Relaxed structures from a DFT study of Al on Rh's site at the 1/2⟨110⟩ edge dislocation in Rh (Fm-3m)

They can include metastable forms and reference structures, such as a clean host or a free molecule. Learned potentials proposed many of the starting structures, and made any amorphous part.

The defect in the dipole's cell (AlRh743), relaxed in PBEsol with the first 504 atoms held:
744
Lattice="41.6992 0 0 0.0692 26.1953 2.3156 0 0 9.2623" pbc="T T T"
Rh 36.153 1.019 0.745
Rh 38.925 1.153 0.724
Rh 0.006 1.285 0.7
Rh 11.214 1.309 0.691
Rh 2.791 1.379 0.671
Rh 5.601 1.407 0.656
Rh 8.422 1.389 0.664
Rh 22.491 7.32 0.716
Rh 25.157 7.276 0.715
Rh 27.825 7.275 0.715
Rh 30.493 7.317 0.715
Rh 19.832 7.403 0.717
Rh 33.156 7.396 0.716
Rh 17.188 7.516 0.725
Rh 35.806 7.503 0.72
Rh 38.43 7.634 0.739
Rh 33.389 0.894 0.767
Rh 14.578 7.658 0.751
Rh 12.017 7.824 0.811
Rh 41.007 7.792 0.788
Rh 1.848 7.905 0.868
Rh 4.384 7.889 0.949
Rh 9.481 7.899 0.9
Rh 6.939 7.875 0.963
Rh 7.033 3.547 1.344
Rh 12.718 3.399 1.441
Rh 1.308 3.503 1.411
Rh 9.903 3.521 1.391
Rh 4.162 3.551 1.354
Rh 29.216 2.93 1.529
Rh 31.953 3.004 1.519
Rh 34.696 3.109 1.502
Rh 37.447 3.234 1.481
Rh 15.493 3.253 1.474
Rh 40.213 3.371 1.452
Rh 21.224 9.548 1.485
Rh 23.859 9.484 1.477
Rh 26.498 9.463 1.474
Rh 29.138 9.481 1.477
Rh 31.776 9.541 1.483
Rh 18.597 9.649 1.496
Rh 34.407 9.638 1.492
Rh 15.987 9.783 1.515
Rh 37.022 9.764 1.509
Rh 13.395 9.936 1.548
Rh 39.62 9.91 1.537
Rh 34.248 16.243 1.51
Rh 36.844 16.389 1.54
Rh 0.509 10.043 1.577
Rh 3.093 10.103 1.615
Rh 5.663 10.103 1.632
Rh 8.229 10.099 1.623
Rh 10.809 10.058 1.59
Rh 39.457 16.518 1.558
Rh 0.388 16.619 1.567
Rh 10.941 16.633 1.568
Rh 3.026 16.684 1.574
Rh 5.665 16.708 1.577
Rh 8.304 16.691 1.575
Rh 5.607 5.671 1.94
Rh 2.731 5.662 2.002
Rh 8.459 5.662 1.965
Rh 11.401 5.601 2.108
Rh 16.992 5.339 2.244
Rh 35.967 5.327 2.25
Rh 14.24 5.472 2.208
Rh 38.702 5.452 2.223
Rh 41.498 5.583 2.156
Rh 30.432 11.698 2.241
Rh 7.062 25.436 2.25
Rh 22.426 5.138 2.272
Rh 25.132 5.09 2.277
Rh 27.836 5.09 2.277
Rh 30.541 5.136 2.273
Rh 19.714 5.225 2.262
Rh 33.25 5.219 2.264
Rh 33.052 11.78 2.257
Rh 35.662 11.901 2.276
Rh 38.263 12.043 2.299
Rh 14.754 12.065 2.305
Rh 12.157 12.201 2.336
Rh 40.862 12.181 2.328
Rh 32.866 18.359 2.256
Rh 35.438 18.519 2.309
Rh 38.056 18.652 2.33
Rh 1.667 18.846 2.336
Rh 40.704 18.763 2.335
Rh 4.334 18.893 2.336
Rh 7.002 18.897 2.336
Rh 9.669 18.858 2.336
Rh 34.92 25 2.33
Rh 37.693 25.135 2.309
Rh 12.598 25.284 2.283
Rh 40.458 25.262 2.287
Rh 1.52 25.368 2.266
Rh 4.286 25.429 2.251
Rh 9.834 25.385 2.261
Rh 1.765 12.274 2.36
Rh 4.365 12.309 2.383
Rh 6.959 12.308 2.386
Rh 9.555 12.281 2.368
Rh 32.139 24.871 2.355
Rh 37.538 1.086 3.05
Rh 12.607 1.247 3.021
Rh 40.314 1.221 3.028
Rh 1.398 1.339 3
Rh 4.191 1.401 2.976
Rh 7.014 1.404 2.972
Rh 9.82 1.358 2.991
Rh 23.824 7.293 3.031
Rh 26.491 7.27 3.03
Rh 29.16 7.291 3.031
Rh 21.16 7.357 3.032
Rh 31.826 7.352 3.031
Rh 34.484 7.447 3.033
Rh 18.507 7.456 3.035
Rh 15.878 7.583 3.05
Rh 37.122 7.566 3.042
Rh 31.704 13.924 3.019
Rh 34.305 14.039 3.05
Rh 32.009 0.839 3.093
Rh 34.77 0.955 3.071
Rh 13.291 7.742 3.093
Rh 39.725 7.71 3.074
Rh 0.58 7.864 3.14
Rh 36.904 14.182 3.078
Rh 39.507 14.319 3.099
Rh 0.423 14.427 3.116
Rh 10.9 14.44 3.12
Rh 3.044 14.491 3.131
Rh 5.663 14.512 3.139
Rh 8.281 14.496 3.134
Rh 36.52 20.767 3.131
Rh 39.245 20.887 3.111
Rh 0.26 20.987 3.099
Rh 11.084 21.003 3.098
Rh 2.967 21.057 3.092
Rh 5.671 21.086 3.089
Rh 8.376 21.067 3.091
Rh 3.115 7.908 3.229
Rh 10.748 7.88 3.169
Rh 33.753 20.635 3.176
Rh 5.66 7.875 3.282
Rh 8.213 7.888 3.255
Rh 2.727 3.541 3.696
Rh 5.598 3.55 3.658
Rh 8.47 3.543 3.677
Rh 11.318 3.47 3.736
Rh 30.584 2.962 3.841
Rh 33.324 3.054 3.827
Rh 36.07 3.17 3.808
Rh 14.108 3.325 3.774
Rh 38.828 3.302 3.783
Rh 41.604 3.441 3.75
Rh 22.541 9.511 3.796
Rh 25.179 9.468 3.791
Rh 27.818 9.467 3.79
Rh 30.457 9.506 3.795
Rh 19.909 9.594 3.805
Rh 33.093 9.586 3.803
Rh 17.29 9.713 3.82
Rh 35.717 9.698 3.815
Rh 38.323 9.835 3.837
Rh 14.689 9.859 3.846
Rh 32.954 16.171 3.806
Rh 35.545 16.317 3.842
Rh 1.567 23.199 3.843
Rh 9.782 23.215 3.841
Rh 4.304 23.256 3.836
Rh 7.043 23.263 3.835
Rh 12.102 10.006 3.884
Rh 40.914 9.983 3.872
Rh 1.802 10.084 3.913
Rh 4.38 10.106 3.942
Rh 6.945 10.101 3.946
Rh 9.517 10.087 3.924
Rh 38.149 16.457 3.866
Rh 12.256 16.589 3.879
Rh 40.77 16.573 3.879
Rh 1.706 16.656 3.886
Rh 4.346 16.701 3.892
Rh 6.985 16.704 3.892
Rh 9.623 16.667 3.887
Rh 35.018 22.852 3.903
Rh 37.778 22.985 3.877
Rh 40.526 23.104 3.858
Rh 9.921 5.642 4.338
Rh 4.181 5.672 4.271
Rh 7.027 5.668 4.258
Rh 1.252 5.631 4.398
Rh 15.623 5.404 4.545
Rh 12.839 5.542 4.488
Rh 40.089 5.519 4.515
Rh 23.779 5.109 4.591
Rh 26.484 5.084 4.593
Rh 29.188 5.107 4.591
Rh 21.071 5.178 4.583
Rh 31.895 5.173 4.585
Rh 18.355 5.279 4.57
Rh 34.607 5.27 4.573
Rh 37.33 5.388 4.554
Rh 29.122 11.675 4.55
Rh 31.743 11.733 4.564
Rh 34.359 11.836 4.581
Rh 36.964 11.971 4.602
Rh 13.456 12.138 4.636
Rh 39.562 12.115 4.629
Rh 34.145 18.441 4.602
Rh 36.742 18.589 4.638
Rh 39.378 18.711 4.65
Rh 36.308 25.068 4.635
Rh 39.076 25.2 4.614
Rh 0.14 25.319 4.592
Rh 11.216 25.34 4.587
Rh 2.901 25.405 4.573
Rh 5.673 25.44 4.565
Rh 8.449 25.417 4.569
Rh 0.464 12.235 4.659
Rh 10.856 12.248 4.668
Rh 3.066 12.298 4.689
Rh 5.662 12.311 4.703
Rh 8.256 12.3 4.695
Rh 0.334 18.808 4.651
Rh 11.001 18.823 4.651
Rh 3 18.874 4.652
Rh 5.669 18.9 4.652
Rh 8.336 18.883 4.652
Rh 33.53 24.933 4.658
Rh 0.006 1.285 5.331
Rh 11.214 1.309 5.322
Rh 2.791 1.379 5.302
Rh 5.601 1.407 5.287
Rh 8.422 1.389 5.295
Rh 22.491 7.32 5.347
Rh 25.157 7.276 5.346
Rh 27.825 7.275 5.346
Rh 30.493 7.317 5.347
Rh 19.832 7.403 5.348
Rh 33.156 7.396 5.347
Rh 33.389 0.894 5.398
Rh 36.153 1.019 5.376
Rh 38.925 1.153 5.355
Rh 17.188 7.516 5.356
Rh 35.806 7.503 5.351
Rh 38.43 7.634 5.37
Rh 14.578 7.658 5.382
Rh 12.017 7.824 5.443
Rh 41.007 7.792 5.419
Rh 33.005 13.975 5.351
Rh 35.604 14.11 5.38
Rh 38.204 14.253 5.405
Rh 12.208 14.394 5.427
Rh 40.813 14.378 5.423
Rh 1.733 14.465 5.44
Rh 9.59 14.474 5.443
Rh 37.885 20.829 5.435
Rh 40.603 20.94 5.42
Rh 1.614 21.026 5.41
Rh 9.729 21.04 5.409
Rh 4.32 21.077 5.406
Rh 7.023 21.083 5.405
Rh 1.848 7.905 5.5
Rh 9.481 7.899 5.531
Rh 4.354 14.506 5.452
Rh 6.972 14.509 5.454
Rh 35.145 20.702 5.464
Rh 4.384 7.889 5.58
Rh 6.939 7.875 5.594
Rh 1.308 3.503 6.042
Rh 7.033 3.547 5.975
Rh 9.903 3.521 6.022
Rh 4.162 3.551 5.985
Rh 34.696 3.109 6.133
Rh 37.447 3.234 6.112
Rh 15.493 3.252 6.105
Rh 12.718 3.399 6.072
Rh 40.213 3.371 6.083
Rh 21.224 9.548 6.116
Rh 23.859 9.484 6.108
Rh 26.498 9.463 6.105
Rh 29.138 9.481 6.108
Rh 31.776 9.541 6.114
Rh 18.597 9.649 6.127
Rh 34.407 9.638 6.123
Rh 15.987 9.783 6.147
Rh 37.022 9.764 6.14
Rh 34.248 16.243 6.141
Rh 5.673 23.266 6.15
Rh 29.216 2.93 6.161
Rh 31.953 3.004 6.15
Rh 13.395 9.936 6.179
Rh 39.62 9.91 6.169
Rh 0.509 10.043 6.208
Rh 3.093 10.103 6.246
Rh 10.809 10.058 6.221
Rh 36.844 16.389 6.171
Rh 39.457 16.518 6.189
Rh 0.388 16.619 6.198
Rh 10.941 16.633 6.199
Rh 3.026 16.684 6.205
Rh 5.665 16.708 6.208
Rh 8.304 16.691 6.206
Rh 33.633 22.782 6.235
Rh 36.4 22.92 6.205
Rh 39.153 23.047 6.183
Rh 0.198 23.155 6.166
Rh 2.935 23.233 6.154
Rh 8.413 23.245 6.153
Rh 11.152 23.174 6.163
Rh 5.663 10.103 6.263
Rh 8.229 10.099 6.254
Rh 2.731 5.662 6.633
Rh 5.607 5.671 6.571
Rh 8.459 5.662 6.597
Rh 11.401 5.601 6.739
Rh 14.24 5.472 6.839
Rh 41.498 5.583 6.787
Rh 22.426 5.138 6.903
Rh 25.132 5.09 6.908
Rh 27.836 5.09 6.908
Rh 30.541 5.136 6.904
Rh 19.714 5.225 6.893
Rh 33.25 5.219 6.895
Rh 16.992 5.339 6.875
Rh 35.967 5.327 6.881
Rh 38.702 5.452 6.854
Rh 30.432 11.698 6.872
Rh 33.052 11.78 6.888
Rh 35.662 11.901 6.907
Rh 38.263 12.043 6.93
Rh 14.754 12.065 6.936
Rh 32.866 18.359 6.887
Rh 35.438 18.519 6.94
Rh 37.693 25.135 6.94
Rh 12.598 25.284 6.914
Rh 40.458 25.262 6.919
Rh 1.52 25.368 6.897
Rh 4.286 25.429 6.883
Rh 7.062 25.436 6.881
Rh 9.834 25.385 6.892
Rh 12.157 12.201 6.967
Rh 40.862 12.181 6.959
Rh 1.765 12.274 6.991
Rh 4.365 12.309 7.014
Rh 6.959 12.308 7.017
Rh 9.555 12.281 6.999
Rh 38.056 18.652 6.961
Rh 1.667 18.846 6.967
Rh 40.704 18.763 6.967
Rh 4.334 18.893 6.967
Rh 7.002 18.897 6.967
Rh 9.669 18.858 6.967
Rh 32.139 24.871 6.986
Rh 34.92 25 6.961
Rh 1.398 1.339 7.631
Rh 4.191 1.401 7.607
Rh 7.014 1.404 7.603
Rh 9.82 1.358 7.622
Rh 31.704 13.924 7.65
Rh 32.009 0.839 7.724
Rh 34.77 0.955 7.702
Rh 37.538 1.086 7.681
Rh 12.607 1.247 7.652
Rh 40.314 1.221 7.659
Rh 23.824 7.293 7.662
Rh 26.491 7.27 7.661
Rh 29.16 7.291 7.662
Rh 21.16 7.357 7.663
Rh 31.826 7.352 7.662
Rh 34.484 7.447 7.663
Rh 18.507 7.456 7.666
Rh 15.878 7.583 7.681
Rh 37.122 7.566 7.673
Rh 13.291 7.742 7.723
Rh 39.725 7.71 7.705
Rh 34.305 14.039 7.682
Rh 36.904 14.182 7.709
Rh 39.507 14.319 7.73
Rh 0.423 14.427 7.747
Rh 39.245 20.887 7.742
Rh 0.26 20.987 7.73
Rh 11.084 21.003 7.729
Rh 2.967 21.057 7.723
Rh 5.671 21.086 7.721
Rh 8.376 21.067 7.722
Rh 0.58 7.864 7.771
Rh 10.748 7.88 7.8
Rh 10.9 14.44 7.751
Rh 3.044 14.491 7.762
Rh 5.663 14.512 7.77
Rh 8.281 14.496 7.765
Rh 33.753 20.635 7.808
Rh 36.52 20.767 7.763
Rh 3.115 7.909 7.86
Rh 5.66 7.875 7.913
Rh 8.213 7.888 7.885
Rh 2.727 3.541 8.327
Rh 5.598 3.55 8.288
Rh 8.47 3.543 8.308
Rh 36.07 3.17 8.439
Rh 14.108 3.325 8.405
Rh 38.828 3.302 8.414
Rh 41.604 3.441 8.381
Rh 11.318 3.469 8.366
Rh 22.541 9.511 8.427
Rh 25.179 9.468 8.421
Rh 27.818 9.467 8.421
Rh 30.457 9.506 8.426
Rh 19.909 9.594 8.436
Rh 33.093 9.586 8.434
Rh 35.717 9.698 8.446
Rh 32.954 16.171 8.437
Rh 30.584 2.962 8.472
Rh 33.324 3.054 8.457
Rh 17.29 9.713 8.451
Rh 38.323 9.835 8.468
Rh 14.689 9.859 8.477
Rh 12.102 10.006 8.515
Rh 40.914 9.983 8.503
Rh 1.802 10.084 8.544
Rh 35.545 16.317 8.473
Rh 38.149 16.457 8.497
Rh 12.256 16.589 8.51
Rh 40.77 16.573 8.51
Rh 1.706 16.656 8.517
Rh 4.346 16.701 8.523
Rh 6.985 16.704 8.523
Rh 9.623 16.667 8.518
Rh 35.018 22.852 8.534
Rh 37.778 22.985 8.508
Rh 40.526 23.104 8.489
Rh 1.567 23.199 8.474
Rh 9.782 23.215 8.472
Rh 4.304 23.256 8.467
Rh 7.043 23.263 8.466
Rh 4.38 10.106 8.573
Rh 6.945 10.101 8.577
Rh 9.517 10.087 8.555
Rh 4.181 5.672 8.902
Rh 7.027 5.668 8.889
Rh 1.251 5.631 9.029
Rh 9.921 5.642 8.969
Rh 12.839 5.542 9.119
Rh 40.089 5.519 9.145
Rh 23.779 5.109 9.221
Rh 26.484 5.084 9.224
Rh 29.188 5.107 9.222
Rh 21.071 5.178 9.214
Rh 31.895 5.173 9.216
Rh 18.355 5.279 9.201
Rh 34.607 5.27 9.204
Rh 15.623 5.404 9.176
Rh 37.33 5.388 9.185
Rh 29.122 11.675 9.181
Rh 31.743 11.733 9.195
Rh 34.359 11.836 9.212
Rh 36.964 11.971 9.233
Rh 34.145 18.441 9.233
Rh 39.076 25.2 9.245
Rh 0.14 25.319 9.223
Rh 11.216 25.34 9.218
Rh 2.901 25.405 9.204
Rh 5.673 25.44 9.196
Rh 8.449 25.417 9.2
Rh 13.456 12.138 9.266
Rh 39.562 12.115 9.259
Rh 0.464 12.235 9.29
Rh 10.856 12.248 9.299
Rh 3.066 12.298 9.32
Rh 5.662 12.311 9.334
Rh 8.256 12.3 9.326
Rh 36.742 18.589 9.269
Rh 39.378 18.711 9.28
Rh 0.334 18.808 9.282
Rh 11.001 18.823 9.282
Rh 3 18.874 9.282
Rh 5.669 18.9 9.283
Rh 8.336 18.883 9.282
Rh 33.53 24.933 9.288
Rh 36.308 25.068 9.266
Rh 33.005 13.975 9.982
Rh 35.604 14.11 10.011
Rh 38.204 14.253 10.035
Rh 1.614 21.026 10.041
Rh 9.729 21.04 10.04
Rh 4.32 21.078 10.036
Rh 7.023 21.083 10.036
Rh 12.208 14.394 10.057
Rh 40.813 14.378 10.054
Rh 1.733 14.465 10.071
Rh 4.354 14.506 10.083
Rh 6.972 14.509 10.085
Rh 9.59 14.474 10.074
Rh 35.145 20.702 10.095
Rh 37.885 20.829 10.066
Rh 40.603 20.94 10.051
Rh 36.4 22.92 10.836
Rh 39.153 23.047 10.813
Rh 0.198 23.155 10.796
Rh 2.935 23.233 10.785
Rh 8.413 23.245 10.784
Rh 11.152 23.174 10.794
Rh 5.673 23.266 10.781
Rh 33.633 22.782 10.866
Rh 16.781 1.032 0.74
Rh 14.001 1.176 0.718
Rh 25.086 0.738 0.799
Rh 27.866 0.74 0.801
Rh 22.317 0.787 0.786
Rh 30.631 0.794 0.788
Rh 19.553 0.899 0.762
Rh 23.94 16.072 1.432
Rh 29.078 16.064 1.434
Rh 23.739 2.93 1.529
Rh 26.479 2.905 1.532
Rh 21 3.005 1.518
Rh 18.253 3.118 1.498
Rh 21.36 16.124 1.468
Rh 31.661 16.115 1.47
Rh 18.773 16.252 1.507
Rh 16.178 16.404 1.538
Rh 13.568 16.535 1.557
Rh 25.233 18.294 2.086
Rh 27.792 18.283 2.1
Rh 22.576 11.705 2.241
Rh 25.194 11.665 2.229
Rh 27.812 11.662 2.229
Rh 22.681 18.324 2.16
Rh 30.329 18.259 2.174
Rh 19.959 11.789 2.258
Rh 17.351 11.915 2.278
Rh 20.15 18.362 2.253
Rh 17.586 18.532 2.303
Rh 14.972 18.668 2.327
Rh 12.328 18.78 2.334
Rh 18.151 25.007 2.328
Rh 15.368 25.153 2.304
Rh 23.725 24.778 2.385
Rh 26.552 24.768 2.398
Rh 29.361 24.788 2.384
Rh 20.939 24.866 2.355
Rh 15.391 1.105 3.045
Rh 21.312 13.936 3.017
Rh 23.911 13.876 2.99
Rh 26.506 13.86 2.979
Rh 29.101 13.868 2.991
Rh 18.712 14.047 3.05
Rh 26.473 0.727 3.116
Rh 20.937 0.839 3.09
Rh 23.699 0.756 3.11
Rh 29.251 0.761 3.113
Rh 18.173 0.958 3.065
Rh 16.116 14.199 3.079
Rh 13.513 14.337 3.101
Rh 16.509 20.782 3.129
Rh 13.798 20.906 3.109
Rh 19.263 20.633 3.171
Al 22.21 20.546 3.336
Rh 30.875 20.53 3.303
Rh 25.162 20.501 3.425
Rh 27.983 20.499 3.417
Rh 25.222 16.073 3.735
Rh 27.79 16.064 3.738
Rh 25.109 2.91 3.847
Rh 27.845 2.908 3.846
Rh 22.37 2.961 3.841
Rh 19.628 3.058 3.824
Rh 16.878 3.18 3.802
Rh 22.651 16.107 3.758
Rh 30.368 16.078 3.766
Rh 20.067 16.173 3.803
Rh 17.479 16.33 3.84
Rh 14.876 16.473 3.865
Rh 20.841 22.693 3.934
Rh 32.242 22.714 3.937
Rh 18.038 22.859 3.9
Rh 15.273 23.005 3.874
Rh 12.523 23.124 3.855
Rh 23.676 22.619 3.994
Rh 26.559 22.624 4.027
Rh 29.42 22.63 3.995
Rh 23.965 18.294 4.426
Rh 26.515 18.295 4.4
Rh 29.062 18.261 4.447
Rh 23.885 11.679 4.549
Rh 26.503 11.658 4.543
Rh 21.422 18.302 4.52
Rh 31.596 18.293 4.533
Rh 21.267 11.74 4.564
Rh 18.653 11.846 4.583
Rh 16.051 11.988 4.606
Rh 18.878 18.445 4.596
Rh 16.285 18.604 4.634
Rh 13.653 18.727 4.647
Rh 16.754 25.083 4.631
Rh 13.982 25.222 4.609
Rh 22.331 24.811 4.683
Rh 25.152 24.778 4.712
Rh 27.964 24.771 4.71
Rh 30.752 24.823 4.686
Rh 19.534 24.942 4.656
Rh 14.001 1.176 5.349
Rh 22.613 13.897 5.314
Rh 25.209 13.864 5.297
Rh 27.802 13.86 5.298
Rh 30.402 13.889 5.319
Rh 20.011 13.98 5.348
Rh 25.089 0.738 5.433
Rh 27.865 0.739 5.432
Rh 22.317 0.785 5.421
Rh 30.631 0.794 5.42
Rh 19.553 0.897 5.396
Rh 16.782 1.031 5.372
Rh 17.414 14.123 5.38
Rh 14.816 14.271 5.406
Rh 15.153 20.847 5.434
Rh 12.438 20.958 5.418
Rh 32.342 20.573 5.539
Rh 17.904 20.713 5.464
Rh 20.77 20.575 5.557
Rh 23.68 20.504 5.713
Rh 26.546 20.498 5.748
Rh 29.417 20.504 5.692
Rh 26.507 16.067 6.05
Rh 21 3.006 6.148
Rh 18.254 3.117 6.129
Rh 21.36 16.112 6.101
Rh 23.939 16.079 6.058
Rh 29.077 16.064 6.064
Rh 31.661 16.115 6.101
Rh 18.774 16.249 6.138
Rh 23.739 2.93 6.16
Rh 26.478 2.904 6.163
Rh 16.179 16.404 6.169
Rh 13.568 16.535 6.188
Rh 19.434 22.779 6.223
Rh 16.657 22.934 6.2
Rh 13.896 23.068 6.18
Rh 25.112 22.62 6.327
Rh 27.986 22.618 6.332
Rh 22.249 22.651 6.281
Rh 30.841 22.657 6.278
Rh 25.232 18.298 6.72
Rh 27.789 18.283 6.729
Rh 22.69 18.268 6.793
Rh 30.328 18.26 6.805
Rh 22.576 11.705 6.871
Rh 25.194 11.665 6.86
Rh 27.811 11.663 6.861
Rh 19.958 11.788 6.889
Rh 17.351 11.914 6.909
Rh 20.155 18.362 6.873
Rh 17.589 18.53 6.934
Rh 15.368 25.153 6.935
Rh 14.973 18.669 6.959
Rh 12.329 18.779 6.965
Rh 23.734 24.782 7.011
Rh 26.55 24.763 7.029
Rh 29.36 24.787 7.015
Rh 20.935 24.867 6.98
Rh 18.149 25.007 6.959
Rh 21.311 13.935 7.646
Rh 23.912 13.878 7.619
Rh 26.505 13.862 7.611
Rh 29.101 13.868 7.622
Rh 26.477 0.732 7.749
Rh 20.935 0.841 7.722
Rh 23.701 0.758 7.742
Rh 29.25 0.761 7.743
Rh 18.17 0.962 7.699
Rh 15.393 1.104 7.676
Rh 18.711 14.048 7.681
Rh 16.116 14.199 7.71
Rh 13.514 14.338 7.732
Rh 13.796 20.906 7.74
Rh 19.274 20.638 7.798
Rh 16.518 20.783 7.76
Rh 30.884 20.531 7.932
Rh 22.241 20.529 7.978
Rh 27.975 20.497 8.049
Rh 25.152 20.505 8.057
Rh 16.876 3.182 8.433
Rh 22.653 16.089 8.396
Rh 25.224 16.077 8.368
Rh 27.791 16.064 8.369
Rh 30.368 16.079 8.396
Rh 20.066 16.177 8.436
Rh 25.108 2.911 8.478
Rh 27.848 2.912 8.478
Rh 22.37 2.963 8.472
Rh 19.629 3.059 8.455
Rh 17.477 16.329 8.471
Rh 14.876 16.474 8.496
Rh 18.039 22.863 8.533
Rh 15.273 23.004 8.505
Rh 12.523 23.125 8.486
Rh 23.686 22.624 8.636
Rh 29.419 22.627 8.624
Rh 20.824 22.698 8.562
Rh 32.243 22.715 8.569
Rh 26.557 22.627 8.657
Rh 26.513 18.295 9.03
Rh 21.419 18.292 9.148
Rh 23.955 18.295 9.068
Rh 29.061 18.26 9.078
Rh 21.267 11.741 9.194
Rh 23.885 11.68 9.18
Rh 26.501 11.662 9.175
Rh 18.653 11.849 9.215
Rh 16.052 11.988 9.237
Rh 31.595 18.293 9.164
Rh 18.877 18.446 9.228
Rh 13.982 25.222 9.24
Rh 16.286 18.603 9.266
Rh 13.653 18.728 9.278
Rh 22.33 24.821 9.307
Rh 25.136 24.77 9.342
Rh 27.961 24.77 9.34
Rh 30.752 24.822 9.317
Rh 19.547 24.933 9.286
Rh 16.757 25.082 9.263
Rh 22.611 13.896 9.948
Rh 25.207 13.872 9.929
Rh 27.802 13.861 9.929
Rh 30.402 13.889 9.95
Rh 20.011 13.982 9.98
Rh 17.414 14.125 10.012
Rh 14.816 14.271 10.037
Rh 12.438 20.958 10.049
Rh 17.904 20.713 10.088
Rh 15.154 20.847 10.062
Rh 20.717 20.562 10.181
Rh 32.341 20.574 10.171
Rh 29.416 20.504 10.319
Rh 23.711 20.518 10.372
Rh 26.551 20.5 10.373
Rh 26.508 16.072 10.682
Rh 16.656 22.933 10.833
Rh 13.896 23.067 10.81
Rh 22.239 22.646 10.903
Rh 30.839 22.657 10.909
Rh 19.441 22.78 10.869
Rh 25.124 22.629 10.976
Rh 27.988 22.62 10.966
